Relaxed point defects in Mg5GeY (I4/mmm)

Each is one defect in a periodic cell, named by the atoms that it adds and removes. Nearby atoms may have rearranged, and its site needn't be the most stable one. Unless it was free, the lattice is the bulk crystal's, which may come from another functional.

One interstitial H atom (Ge8HMg40Y8), relaxed in r2SCAN with the lattice free:
57
Lattice="-8.5535 0.0384 -0.0056 -8.5151 -8.5151 0 -19.167 -14.8933 17.0287" pbc="T T T"
Mg -14.933 -8.484 0.022
Mg -10.656 -8.508 0.029
Mg -12.805 -6.36 0.021
Mg -8.528 -6.378 0.023
Mg -10.674 -4.231 0.027
Mg -6.398 -4.25 0.028
Mg -8.546 -2.101 0.022
Mg -4.266 -2.121 0.028
Mg -17.068 -8.484 2.351
Mg -12.79 -8.508 2.365
Mg -10.669 -6.372 2.413
Mg -14.932 -6.35 2.41
Mg -12.81 -4.216 2.363
Mg -8.534 -4.241 2.355
Mg -10.684 -2.093 2.421
Mg -6.405 -2.114 2.424
Mg -8.52 -6.383 4.745
Mg -17.056 -10.621 4.752
Mg -12.781 -10.641 4.83
Mg -14.91 -8.496 4.779
Mg -10.668 -8.517 4.785
Mg -12.799 -6.363 4.793
Mg -10.688 -4.234 4.778
Mg -6.376 -4.249 4.787
Ge -17.044 -12.828 6.662
Ge -17.069 -8.416 6.658
Ge -21.326 -12.724 6.753
Ge -12.785 -8.519 6.755
Y -23.454 -14.872 7.376
Y -19.171 -14.888 7.378
Y -19.098 -10.62 7.417
Y -15.013 -10.626 7.421
H -17.054 -10.621 8.539
Y -21.322 -12.737 9.7
Y -17.053 -12.665 9.662
Y -17.059 -8.579 9.657
Y -12.79 -8.505 9.703
Ge -23.468 -14.867 10.324
Ge -19.158 -14.893 10.325
Ge -19.262 -10.611 10.416
Ge -14.849 -10.635 10.42
Mg -25.589 -14.862 12.248
Mg -29.847 -19.116 12.333
Mg -25.57 -19.138 12.326
Mg -27.713 -16.973 12.292
Mg -23.445 -16.991 12.299
Mg -21.312 -14.88 12.285
Mg -19.183 -12.769 12.3
Mg -23.466 -12.75 12.293
Mg -29.836 -21.265 14.666
Mg -25.557 -21.28 14.658
Mg -27.705 -19.13 14.723
Mg -23.433 -19.15 14.727
Mg -25.578 -17.002 14.654
Mg -21.299 -17.014 14.668
Mg -23.456 -14.871 14.713
Mg -19.165 -14.892 14.716
